Relaxed structures from a DFT study of interstitial Na at the double Shockley stacking fault (6,2) on (0001) in SiC (P63mc); 4H polytype

They can include metastable forms, forms that only their symmetry keeps from distorting, and reference structures, such as a clean host or a free molecule. Many lattices were held, and may come from another functional. Learned potentials proposed many of the starting structures, and made any amorphous part.

A periodic cell with the fault and a point defect at one site (144 C, 1 Na and 144 Si atoms, charge +1), relaxed in r2SCAN:
289
Lattice="9.2277 -5.3276 0 0 10.6552 0 -1.538 0.8879 30.1994" pbc="T T T"
Si 4.615 -2.664 0.009
Si 7.691 -2.664 0.01
Si 0.001 0 0.01
Si 3.077 0 0.009
Si 6.153 0 0.009
Si 1.539 2.663 0.01
Si 4.615 2.663 0.01
Si 7.691 2.664 0.009
Si 0.001 5.327 0.01
Si 3.077 5.327 0.009
Si 6.153 5.327 0.009
Si 1.539 7.991 0.01
C 4.615 -2.665 1.893
C 7.691 -2.665 1.893
C 0.002 -0.001 1.893
C 3.077 -0.001 1.893
C 6.153 -0.001 1.893
C 1.54 2.663 1.893
C 4.615 2.663 1.893
C 7.691 2.663 1.893
C 0.002 5.327 1.893
C 3.077 5.327 1.893
C 6.153 5.327 1.893
C 1.54 7.991 1.893
Si 7.691 -4.441 2.521
Si 3.077 -1.777 2.521
Si 6.153 -1.777 2.521
Si 1.54 0.887 2.521
Si 4.615 0.887 2.521
Si 7.691 0.887 2.521
Si 0.002 3.551 2.521
Si 3.077 3.551 2.521
Si 6.153 3.551 2.521
Si 1.539 6.215 2.521
Si 4.615 6.215 2.52
Si 0.002 8.879 2.521
C 7.691 -4.441 4.412
C 3.078 -1.777 4.412
C 6.153 -1.777 4.412
C 1.54 0.887 4.413
C 4.616 0.887 4.412
C 7.691 0.887 4.412
C 0.002 3.551 4.412
C 3.078 3.551 4.412
C 6.153 3.551 4.412
C 1.54 6.215 4.412
C 4.615 6.215 4.411
C 0.002 8.878 4.412
Si 4.616 -2.665 5.03
Si 7.691 -2.665 5.03
Si 0.001 -0.001 5.031
Si 3.078 -0.001 5.031
Si 6.154 -0.001 5.03
Si 1.54 2.663 5.031
Si 4.616 2.663 5.03
Si 7.691 2.663 5.03
Si 0.001 5.327 5.03
Si 3.078 5.327 5.03
Si 6.153 5.327 5.03
Si 1.539 7.99 5.03
C 4.615 -2.665 6.917
C 7.69 -2.664 6.918
C 0 -0.001 6.918
C 3.077 -0.001 6.918
C 6.153 -0.001 6.917
C 1.539 2.664 6.918
C 4.615 2.663 6.918
C 7.69 2.663 6.917
C 0.001 5.328 6.917
C 3.077 5.328 6.917
C 6.152 5.327 6.917
C 1.539 7.991 6.918
Si 6.153 -3.553 7.542
Si 1.539 -0.889 7.541
Si 4.617 -0.89 7.54
Si 7.691 -0.889 7.542
Si 0 1.776 7.541
Si 3.077 1.776 7.541
Si 6.152 1.775 7.542
Si 1.539 4.441 7.54
Si 4.614 4.439 7.542
Si 7.689 4.438 7.54
Si 0.001 7.104 7.542
Si 3.077 7.104 7.542
C 1.539 -0.889 9.437
C 4.619 -0.891 9.434
C 7.693 -0.889 9.437
C 0.001 1.776 9.437
C 3.077 1.776 9.437
C 6.151 1.773 9.438
C 1.539 4.444 9.435
C 4.612 4.439 9.438
C 7.687 4.437 9.435
C 0 7.105 9.438
C 3.078 7.105 9.438
C 6.154 7.101 9.437
Si 3.082 -0.003 10.046
Si 1.539 2.669 10.045
Si -0.004 10.652 10.046
Si 4.619 -2.666 10.053
Si 7.691 -2.664 10.054
Si 6.156 -0.003 10.053
Si 4.615 2.663 10.054
Si 7.687 2.662 10.053
Si 0.002 5.331 10.053
Si 3.076 5.331 10.053
Si 6.15 5.325 10.053
Si 1.539 7.991 10.054
C 4.622 -2.667 11.945
C 7.691 -2.664 11.949
C 3.087 -0.006 11.936
C 6.16 -0.005 11.945
C 1.539 2.674 11.935
C 4.615 2.663 11.949
C 7.685 2.66 11.945
C 0.002 5.335 11.945
C 3.077 5.335 11.945
C 6.147 5.323 11.945
C 1.54 7.991 11.949
C -0.007 10.65 11.935
Si 1.54 0.888 12.514
Si 3.087 -1.783 12.554
Si 6.155 -1.777 12.573
Si 4.626 0.883 12.554
Si 7.691 0.888 12.572
Si 0 3.563 12.554
Si 3.079 3.563 12.554
Si 6.152 3.55 12.573
Si 1.54 6.217 12.573
Si 4.615 6.215 12.572
Si 7.681 6.211 12.554
Si -0.008 8.872 12.554
C 1.54 0.888 14.369
C 6.152 -1.775 14.472
C 4.652 0.881 14.451
C 7.692 0.888 14.469
C -0.011 3.586 14.451
C 3.09 3.586 14.451
C 6.155 3.553 14.472
C 1.54 6.214 14.472
C 4.616 6.215 14.469
C 7.655 6.209 14.451
C -0.021 8.852 14.451
C 3.101 8.852 14.451
Si -0.099 1.834 15.014
Si 3.179 1.834 15.015
Si 1.54 9.653 15.015
Si 4.62 -0.891 15.099
Si 7.678 -0.874 15.102
Si 6.173 1.781 15.102
Si 1.54 4.444 15.099
Si 7.687 4.437 15.099
Si 4.63 4.454 15.102
Si -0.003 7.085 15.102
Si 3.083 7.085 15.102
Si 6.134 7.108 15.102
Na 1.539 0.892 16.356
C 4.647 -0.906 16.996
C 7.687 -0.878 16.995
C -0.079 1.823 17.032
C 3.158 1.822 17.032
C 6.164 1.775 16.995
C 4.619 4.449 16.995
C 7.66 4.422 16.996
C 1.539 4.477 16.996
C -0.004 7.096 16.995
C 3.084 7.096 16.995
C 6.143 7.102 16.995
C 1.54 9.678 17.031
Si 6.166 0.007 17.633
Si 7.691 2.649 17.633
Si -0.011 5.336 17.633
Si 3.09 5.336 17.633
Si 6.14 5.335 17.633
Si 1.54 7.94 17.65
Si 4.616 7.977 17.633
Si 7.645 -2.637 17.651
Si 3.174 -0.055 17.712
Si 4.662 2.691 17.65
Si 1.539 2.777 17.713
Si -0.095 10.601 17.712
C 7.68 -2.657 19.532
C 6.154 0.002 19.519
C 4.626 2.67 19.532
C 7.693 2.663 19.519
C -0.001 5.327 19.519
C 3.08 5.327 19.519
C 6.153 5.33 19.519
C 1.539 7.979 19.531
C 4.614 7.99 19.519
C 3.09 -0.007 19.557
C 1.539 2.678 19.558
C -0.011 10.649 19.557
Si 7.677 -4.432 20.17
Si 6.145 -1.771 20.161
Si 1.539 0.888 20.162
Si 4.629 0.896 20.169
Si 7.691 0.888 20.155
Si -0.013 3.561 20.17
Si 3.091 3.56 20.17
Si 6.161 3.556 20.161
Si 1.539 6.207 20.161
Si 4.615 6.216 20.155
Si 0.001 8.864 20.169
Si 3.078 8.863 20.17
C 7.686 -4.436 22.043
C 6.148 -1.773 22.039
C 1.538 0.889 22.037
C 4.618 0.891 22.043
C 7.69 0.888 22.035
C -0.004 3.554 22.043
C 3.08 3.554 22.043
C 6.157 3.555 22.038
C 1.538 6.211 22.038
C 4.614 6.216 22.035
C 0.001 8.875 22.043
C 3.076 8.875 22.043
Si 6.149 -3.549 22.676
Si 4.613 -0.887 22.677
Si 7.686 -0.886 22.676
Si -0.001 1.777 22.675
Si 3.078 1.777 22.675
Si 6.156 1.779 22.676
Si 1.538 4.439 22.677
Si 4.618 4.442 22.676
Si 7.691 4.441 22.677
Si 0.001 7.1 22.676
Si 3.076 7.1 22.676
Si 1.538 9.766 22.675
C 6.15 -3.55 24.56
C 1.538 -0.887 24.559
C 4.613 -0.887 24.56
C 7.688 -0.887 24.56
C 0 1.777 24.559
C 3.076 1.776 24.558
C 6.153 1.777 24.56
C 1.538 4.439 24.56
C 4.615 4.441 24.56
C 7.691 4.441 24.56
C 0 7.103 24.56
C 3.076 7.103 24.559
Si 7.689 -4.439 25.186
Si 3.076 -1.776 25.186
Si 6.151 -1.775 25.187
Si 1.538 0.888 25.186
Si 4.614 0.889 25.186
Si 7.69 0.888 25.188
Si -0.001 3.552 25.186
Si 3.077 3.552 25.186
Si 6.153 3.553 25.187
Si 1.538 6.215 25.187
Si 4.614 6.216 25.188
Si 0 8.879 25.186
C 7.69 -4.439 27.066
C 3.076 -1.776 27.066
C 6.152 -1.776 27.066
C 1.538 0.888 27.065
C 4.614 0.888 27.066
C 7.69 0.888 27.067
C 0 3.552 27.066
C 3.077 3.552 27.066
C 6.153 3.552 27.066
C 1.538 6.215 27.066
C 4.614 6.216 27.067
C 0.001 8.879 27.066
Si 4.614 -2.664 27.698
Si 7.69 -2.664 27.698
Si 0.001 0 27.698
Si 3.076 0 27.698
Si 6.152 0 27.699
Si 1.538 2.664 27.698
Si 4.615 2.664 27.698
Si 7.69 2.664 27.699
Si 0 5.328 27.699
Si 3.076 5.328 27.698
Si 6.152 5.328 27.698
Si 1.538 7.991 27.698
C 4.615 -2.664 29.586
C 7.691 -2.664 29.586
C 0.001 0 29.586
C 3.077 0 29.585
C 6.153 0 29.586
C 1.539 2.664 29.586
C 4.615 2.663 29.586
C 7.691 2.664 29.586
C 0.001 5.327 29.586
C 3.077 5.327 29.586
C 6.153 5.327 29.586
C 1.539 7.991 29.586

A periodic cell with the fault and a point defect at one site (144 C, 1 Na and 144 Si atoms, charge +1), relaxed in r2SCAN:
289
Lattice="9.2277 -5.3276 0 0 10.6552 0 -1.538 0.8879 30.1994" pbc="T T T"
Si 4.615 -2.665 0.022
Si 7.689 -2.664 0.022
Si 3.078 -0.001 0.022
Si 6.154 -0.001 0.022
Si 1.538 2.665 0.022
Si 4.615 2.664 0.021
Si 7.689 2.662 0.022
Si 0 5.329 0.022
Si 3.077 5.329 0.022
Si 6.151 5.327 0.022
Si 1.538 7.99 0.021
Si -0.001 10.654 0.022
C 4.615 -2.665 1.902
C 7.691 -2.664 1.902
C 0.001 -0.001 1.902
C 3.078 -0.001 1.902
C 6.154 0 1.902
C 1.539 2.664 1.902
C 4.616 2.664 1.902
C 7.691 2.663 1.902
C 0.001 5.328 1.902
C 3.078 5.328 1.902
C 6.153 5.327 1.902
C 1.539 7.99 1.901
Si 7.691 -4.44 2.534
Si 3.077 -1.777 2.534
Si 6.153 -1.776 2.534
Si 1.539 0.887 2.534
Si 4.616 0.888 2.534
Si 7.691 0.888 2.535
Si 0.001 3.552 2.534
Si 3.078 3.552 2.533
Si 6.154 3.551 2.534
Si 1.54 6.215 2.534
Si 4.615 6.215 2.535
Si 0.001 8.879 2.533
C 7.691 -4.44 4.422
C 3.078 -1.776 4.422
C 6.153 -1.776 4.422
C 1.539 0.888 4.422
C 4.616 0.888 4.422
C 7.691 0.888 4.423
C 0.002 3.552 4.422
C 3.078 3.552 4.422
C 6.154 3.552 4.422
C 1.54 6.215 4.422
C 4.616 6.216 4.423
C 0.002 8.879 4.422
Si 4.615 -2.664 5.045
Si 7.691 -2.664 5.045
Si 0.002 0 5.045
Si 3.077 0 5.045
Si 6.153 0 5.045
Si 1.54 2.664 5.045
Si 4.615 2.664 5.045
Si 7.691 2.664 5.045
Si 0.001 5.328 5.045
Si 3.078 5.328 5.045
Si 6.153 5.328 5.045
Si 1.539 7.991 5.045
C 4.615 -2.663 6.929
C 7.691 -2.663 6.929
C 0.001 0 6.928
C 3.077 0 6.928
C 6.153 0 6.929
C 1.539 2.664 6.928
C 4.615 2.664 6.929
C 7.691 2.664 6.929
C 0.001 5.328 6.929
C 3.077 5.328 6.929
C 6.153 5.328 6.929
C 1.539 7.992 6.929
Si 6.153 -3.551 7.557
Si 1.539 -0.887 7.557
Si 4.615 -0.887 7.557
Si 7.691 -0.887 7.557
Si 0.001 1.776 7.556
Si 3.077 1.776 7.556
Si 6.153 1.776 7.557
Si 1.539 4.44 7.557
Si 4.615 4.44 7.557
Si 7.691 4.44 7.557
Si 0.001 7.104 7.557
Si 3.077 7.104 7.557
C 6.153 -3.551 9.449
C 1.539 -0.887 9.449
C 4.615 -0.888 9.449
C 7.691 -0.887 9.449
C 0.001 1.776 9.447
C 3.077 1.776 9.449
C 6.153 1.776 9.449
C 1.539 4.44 9.449
C 4.614 4.44 9.449
C 7.69 4.44 9.449
C 0.001 7.104 9.449
C 3.077 7.104 9.449
Si 4.615 -2.664 10.068
Si 7.691 -2.664 10.067
Si 0.001 0.001 10.067
Si 3.077 0 10.068
Si 6.153 0.001 10.068
Si 1.538 2.664 10.067
Si 4.615 2.664 10.068
Si 7.69 2.664 10.068
Si 0.001 5.328 10.068
Si 3.076 5.328 10.068
Si 6.152 5.328 10.068
Si 1.539 7.992 10.068
C 4.615 -2.664 11.957
C 7.692 -2.664 11.955
C 0.001 0.001 11.955
C 3.077 0 11.957
C 6.153 0 11.957
C 1.538 2.663 11.955
C 4.614 2.663 11.957
C 7.69 2.665 11.957
C 0.001 5.328 11.957
C 3.076 5.327 11.957
C 6.152 5.328 11.957
C 1.539 7.992 11.957
Si 7.691 -4.439 12.575
Si 3.078 -1.776 12.576
Si 6.154 -1.777 12.574
Si 1.539 0.888 12.575
Si 4.616 0.887 12.576
Si 7.691 0.889 12.576
Si 0.001 3.552 12.575
Si 3.075 3.551 12.574
Si 6.152 3.551 12.576
Si 1.539 6.217 12.576
Si 4.614 6.215 12.576
Si 0.001 8.882 12.574
C 7.691 -4.44 14.467
C 3.08 -1.777 14.468
C 6.157 -1.779 14.464
C 1.539 0.887 14.467
C 4.617 0.885 14.468
C 7.692 0.89 14.468
C 3.073 3.549 14.465
C 0.001 3.551 14.467
C 6.151 3.551 14.468
C 1.539 6.218 14.468
C 4.613 6.213 14.468
C 0.001 8.884 14.465
Si 1.541 -0.888 15.083
Si 4.622 -0.893 15.08
Si 7.692 -0.887 15.082
Si 0.001 1.776 15.087
Si 3.078 1.773 15.082
Si 6.153 1.776 15.088
Si 1.538 4.441 15.082
Si 4.608 4.435 15.08
Si 7.689 4.44 15.082
Si 0.001 7.112 15.08
Si 3.077 7.103 15.088
Si 6.152 7.101 15.082
C 1.546 -0.887 16.977
C 4.632 -0.899 16.971
C 7.695 -0.883 16.977
C 0.001 1.775 16.982
C 3.079 1.769 16.977
C 6.152 1.775 16.984
C 1.534 4.445 16.977
C 4.597 4.429 16.971
C 7.683 4.44 16.977
C 0.001 7.123 16.971
C 3.077 7.103 16.984
C 6.15 7.096 16.977
Si 7.686 -2.662 17.591
Si 3.1 -0.014 17.567
Si 6.159 0 17.603
Si 1.543 2.666 17.591
Si 4.612 2.657 17.603
Si 7.686 2.669 17.603
Si 3.069 5.328 17.603
Si 6.129 5.314 17.567
Si 0.001 5.354 17.567
Si 1.543 7.997 17.603
Si 4.617 7.984 17.603
Si 0 10.65 17.591
C 7.668 -2.652 19.479
C 3.174 -0.057 19.46
C 6.17 0 19.5
C 4.605 2.647 19.5
C 1.559 2.676 19.479
C 7.679 2.679 19.499
C 3.057 5.328 19.499
C 6.054 5.271 19.46
C 0 5.44 19.46
C 1.548 8.007 19.5
C 4.622 7.974 19.5
C 0 10.63 19.479
Si 6.146 -1.773 20.132
Si 1.716 0.784 20.052
Si 4.652 0.884 20.134
Si 7.673 0.923 20.134
Si 6.128 3.52 20.134
Si 3.081 3.554 20.132
Si -0.001 3.757 20.052
Si 7.511 6.112 20.053
Si 4.575 6.211 20.134
Si 1.554 6.251 20.134
Si 3.098 8.847 20.134
Si -0.001 8.873 20.132
Na 0.001 1.775 20.777
C 6.154 -1.778 22.023
C 1.565 0.871 22.044
C 4.62 0.883 22.019
C 7.689 0.896 22.019
C 3.071 3.549 22.023
C 6.144 3.547 22.019
C -0.001 3.583 22.043
C 1.537 6.223 22.019
C 4.606 6.211 22.019
C 7.662 6.2 22.043
C -0.001 8.883 22.023
C 3.082 8.875 22.019
Si 4.617 -0.891 22.661
Si 7.684 -0.875 22.67
Si 3.089 1.773 22.67
Si 6.151 1.776 22.662
Si 4.608 4.436 22.662
Si 7.679 4.428 22.67
Si 1.542 4.453 22.67
Si -0.001 7.109 22.662
Si 3.075 7.103 22.663
Si 6.136 7.1 22.669
Si 1.546 9.756 22.67
Si -0.001 1.775 22.887
C 4.613 -0.889 24.551
C 7.687 -0.887 24.56
C 3.076 1.776 24.56
C 6.151 1.775 24.551
C 1.538 4.44 24.56
C 4.612 4.439 24.552
C 7.688 4.438 24.56
C -0.001 7.103 24.552
C 3.075 7.103 24.551
C 6.149 7.103 24.56
C 1.537 9.765 24.56
C -0.001 1.775 24.674
Si 6.148 -1.775 25.19
Si 1.563 0.873 25.223
Si 4.616 0.886 25.187
Si 7.688 0.891 25.187
Si 6.148 3.549 25.187
Si -0.001 3.581 25.223
Si 3.077 3.552 25.19
Si 1.537 6.219 25.187
Si 4.609 6.213 25.187
Si 7.663 6.2 25.223
Si -0.001 8.876 25.19
Si 3.078 8.876 25.187
C 3.078 -1.777 27.068
C 6.151 -1.776 27.069
C 1.545 0.883 27.088
C 4.615 0.886 27.067
C 7.69 0.89 27.068
C 0 3.56 27.088
C 3.076 3.551 27.069
C 6.15 3.55 27.068
C 1.537 6.217 27.068
C 4.612 6.214 27.068
C 7.682 6.211 27.088
C 0 8.879 27.069
Si 7.686 -2.663 27.713
Si 3.083 -0.005 27.714
Si 6.153 0 27.705
Si 1.541 2.665 27.714
Si 4.613 2.662 27.705
Si 7.688 2.664 27.705
Si 0 5.336 27.714
Si 3.074 5.328 27.705
Si 6.144 5.323 27.714
Si 1.539 7.992 27.705
Si 4.614 7.989 27.705
Si 0 10.651 27.714
C 4.615 -2.665 29.592
C 7.69 -2.664 29.596
C 0 -0.001 29.596
C 3.079 -0.002 29.596
C 6.153 0 29.592
C 1.539 2.664 29.596
C 4.614 2.663 29.592
C 7.69 2.664 29.592
C 0 5.331 29.596
C 3.075 5.327 29.592
C 6.149 5.326 29.596
C 1.539 7.992 29.592

A periodic cell with the fault and a point defect at one site (144 C, 1 Na and 144 Si atoms, charge +1), relaxed in r2SCAN:
289
Lattice="9.2277 -5.3276 0 0 10.6552 0 -1.538 0.8879 30.1994" pbc="T T T"
Si 4.614 -2.664 0.003
Si 7.69 -2.664 0.003
Si 0 0 0.003
Si 3.076 0 0.003
Si 6.152 0 0.003
Si 1.538 2.664 0.003
Si 4.614 2.664 0.003
Si 7.69 2.664 0.003
Si 0 5.328 0.003
Si 3.076 5.328 0.003
Si 6.152 5.328 0.003
Si 1.538 7.991 0.003
C 4.614 -2.664 1.888
C 7.69 -2.664 1.889
C 0 0 1.889
C 3.076 0 1.889
C 6.152 0 1.888
C 1.538 2.664 1.889
C 4.614 2.664 1.889
C 7.69 2.664 1.888
C 0 5.328 1.889
C 3.076 5.328 1.889
C 6.152 5.328 1.888
C 1.538 7.991 1.888
Si 7.69 -4.44 2.515
Si 3.076 -1.776 2.514
Si 6.151 -1.776 2.514
Si 1.538 0.888 2.515
Si 4.614 0.888 2.515
Si 7.689 0.888 2.514
Si 0 3.552 2.515
Si 3.076 3.552 2.515
Si 6.152 3.552 2.514
Si 1.538 6.216 2.515
Si 4.614 6.216 2.514
Si 0 8.879 2.514
C 7.689 -4.439 4.408
C 3.075 -1.776 4.407
C 6.151 -1.775 4.407
C 1.538 0.888 4.409
C 4.613 0.888 4.408
C 7.689 0.889 4.407
C -0.001 3.552 4.409
C 3.076 3.552 4.409
C 6.152 3.552 4.407
C 1.537 6.216 4.408
C 4.614 6.216 4.407
C 0 8.879 4.407
Si 4.613 -2.663 5.023
Si 7.688 -2.663 5.024
Si 3.076 -0.001 5.024
Si 6.151 0 5.024
Si 1.537 2.664 5.025
Si 4.615 2.665 5.024
Si 7.689 2.664 5.023
Si -0.002 5.329 5.024
Si 3.076 5.329 5.024
Si 6.151 5.328 5.024
Si 1.537 7.992 5.024
Si -0.001 10.654 5.024
C 4.613 -2.663 6.913
C 7.686 -2.663 6.913
C 3.076 -0.002 6.913
C 6.152 0 6.913
C 1.537 2.664 6.916
C 4.616 2.665 6.913
C 7.689 2.664 6.913
C -0.003 5.331 6.913
C 3.077 5.331 6.913
C 6.15 5.328 6.913
C 1.537 7.993 6.913
C -0.002 10.653 6.913
Si 1.537 -0.888 7.537
Si 4.616 -0.889 7.537
Si 7.688 -0.887 7.537
Si -0.006 1.773 7.53
Si 3.08 1.773 7.53
Si 6.154 1.774 7.537
Si 1.537 4.446 7.53
Si 4.614 4.44 7.537
Si 7.686 4.438 7.537
Si -0.001 7.108 7.537
Si 3.075 7.108 7.537
Si 6.148 7.102 7.536
C 1.538 -0.888 9.438
C 4.621 -0.892 9.434
C 7.69 -0.888 9.438
C -0.009 1.77 9.425
C 3.085 1.77 9.425
C 6.158 1.772 9.434
C 4.613 4.44 9.438
C 7.683 4.436 9.434
C 1.538 4.45 9.425
C 0 7.111 9.434
C 3.075 7.111 9.434
C 6.145 7.099 9.434
Si 7.679 -2.669 10.04
Si 3.085 -0.007 10.04
Si 1.538 2.664 9.999
Si 4.625 2.659 10.04
Si -0.002 5.339 10.04
Si 3.077 5.339 10.04
Si -0.01 10.648 10.04
Si 4.614 -2.664 10.058
Si 6.153 -0.001 10.059
Si 7.69 2.664 10.058
Si 6.15 5.327 10.059
Si 1.538 7.993 10.059
C 7.655 -2.671 11.937
C 3.1 -0.029 11.936
C 1.539 2.663 11.854
C 4.651 2.657 11.936
C -0.012 5.361 11.937
C 3.089 5.361 11.936
C -0.023 10.626 11.936
C 4.615 -2.664 11.955
C 6.151 0 11.957
C 7.69 2.663 11.955
C 6.154 5.328 11.957
C 1.539 7.989 11.957
Si 1.539 0.77 12.5
Si -0.099 3.609 12.501
Si 3.177 3.609 12.501
Si 6.134 -1.772 12.588
Si 4.619 0.885 12.585
Si 7.677 0.901 12.588
Si 6.172 3.556 12.588
Si 1.539 6.22 12.585
Si 4.628 6.229 12.588
Si 7.687 6.212 12.585
Si -0.005 8.859 12.588
Si 3.082 8.86 12.588
Na 1.54 2.66 13.841
C 6.143 -1.778 14.481
C 1.539 0.794 14.518
C 4.647 0.868 14.482
C 7.687 0.896 14.481
C 6.163 3.549 14.481
C -0.078 3.596 14.517
C 3.156 3.596 14.517
C 4.619 6.224 14.481
C 7.66 6.196 14.482
C 1.539 6.25 14.482
C -0.005 8.87 14.481
C 3.084 8.87 14.481
Si 6.14 -3.546 15.119
Si 4.616 -0.904 15.119
Si 7.646 -0.863 15.136
Si 6.166 1.782 15.119
Si 7.691 4.424 15.119
Si 4.661 4.465 15.136
Si -0.011 7.11 15.119
Si 3.09 7.11 15.119
Si 1.539 9.712 15.136
Si -0.095 1.719 15.199
Si 3.174 1.718 15.199
Si 1.539 4.549 15.198
C 6.154 -3.551 17.005
C 4.614 -0.891 17.005
C 7.681 -0.883 17.018
C -0.01 1.767 17.044
C 3.091 1.767 17.043
C 6.154 1.777 17.005
C 4.627 4.445 17.017
C 7.694 4.437 17.005
C 1.54 4.452 17.043
C 0 7.101 17.005
C 3.08 7.101 17.005
C 1.54 9.753 17.018
Si 4.616 -2.665 17.641
Si 6.146 0.003 17.647
Si 1.541 2.662 17.648
Si 7.692 2.662 17.641
Si 6.162 5.331 17.647
Si 1.54 7.981 17.647
Si 7.678 -2.657 17.656
Si 3.078 -0.018 17.656
Si 4.63 2.67 17.656
Si -0.012 5.334 17.656
Si 3.092 5.335 17.656
Si 0.002 10.638 17.656
C 4.616 -2.665 19.522
C 7.688 -2.662 19.53
C 3.078 -0.006 19.53
C 6.149 0.001 19.526
C 1.54 2.663 19.524
C 4.62 2.665 19.53
C 7.692 2.663 19.522
C -0.002 5.328 19.53
C 3.082 5.328 19.53
C 6.158 5.329 19.526
C 1.54 7.985 19.526
C 0.003 10.65 19.53
Si 7.693 -4.44 20.159
Si 6.15 -1.774 20.158
Si 1.54 0.885 20.157
Si 4.615 0.888 20.159
Si 7.688 0.889 20.158
Si 0 3.552 20.157
Si 3.08 3.552 20.157
Si 6.157 3.553 20.158
Si 1.54 6.213 20.159
Si 4.62 6.216 20.158
Si 0.002 8.874 20.158
Si 3.077 8.874 20.158
C 7.692 -4.44 22.036
C 6.152 -1.775 22.036
C 1.539 0.887 22.035
C 4.614 0.888 22.036
C 7.689 0.888 22.036
C 0.001 3.551 22.035
C 3.077 3.551 22.035
C 6.154 3.552 22.036
C 1.539 6.214 22.036
C 4.616 6.216 22.035
C 0.001 8.877 22.036
C 3.077 8.877 22.036
Si 6.153 -3.551 22.67
Si 1.539 -0.889 22.669
Si 4.614 -0.888 22.67
Si 7.69 -0.888 22.669
Si 0.001 1.776 22.669
Si 3.077 1.776 22.67
Si 6.152 1.776 22.67
Si 1.539 4.439 22.669
Si 4.616 4.44 22.669
Si 7.692 4.44 22.67
Si 0.001 7.102 22.67
Si 3.077 7.102 22.67
C 6.153 -3.551 24.555
C 1.538 -0.888 24.555
C 4.614 -0.888 24.555
C 7.69 -0.888 24.555
C 0.001 1.776 24.555
C 3.076 1.776 24.555
C 6.152 1.776 24.555
C 1.538 4.439 24.555
C 4.614 4.44 24.555
C 7.691 4.44 24.555
C 0 7.103 24.555
C 3.076 7.103 24.555
Si 7.691 -4.44 25.18
Si 3.076 -1.776 25.18
Si 6.152 -1.776 25.18
Si 1.539 0.888 25.18
Si 4.614 0.888 25.181
Si 7.69 0.888 25.18
Si 0.001 3.552 25.18
Si 3.077 3.552 25.18
Si 6.152 3.552 25.18
Si 1.539 6.215 25.18
Si 4.615 6.216 25.18
Si 0.001 8.879 25.18
C 7.69 -4.439 27.062
C 3.076 -1.776 27.062
C 6.152 -1.776 27.062
C 1.538 0.888 27.062
C 4.614 0.888 27.062
C 7.69 0.888 27.062
C 0 3.552 27.062
C 3.076 3.552 27.062
C 6.152 3.552 27.062
C 1.538 6.216 27.062
C 4.614 6.216 27.062
C 0 8.879 27.062
Si 4.614 -2.664 27.692
Si 7.69 -2.664 27.692
Si 0 0 27.692
Si 3.076 0 27.692
Si 6.152 0 27.692
Si 1.538 2.664 27.692
Si 4.614 2.664 27.692
Si 7.69 2.664 27.692
Si 0 5.328 27.692
Si 3.076 5.328 27.692
Si 6.152 5.328 27.692
Si 1.538 7.991 27.692
C 4.614 -2.664 29.581
C 7.69 -2.664 29.582
C 0 0 29.582
C 3.076 0 29.581
C 6.152 0 29.582
C 1.538 2.664 29.582
C 4.614 2.664 29.582
C 7.69 2.664 29.582
C 0 5.328 29.582
C 3.076 5.328 29.582
C 6.152 5.328 29.582
C 1.538 7.991 29.582
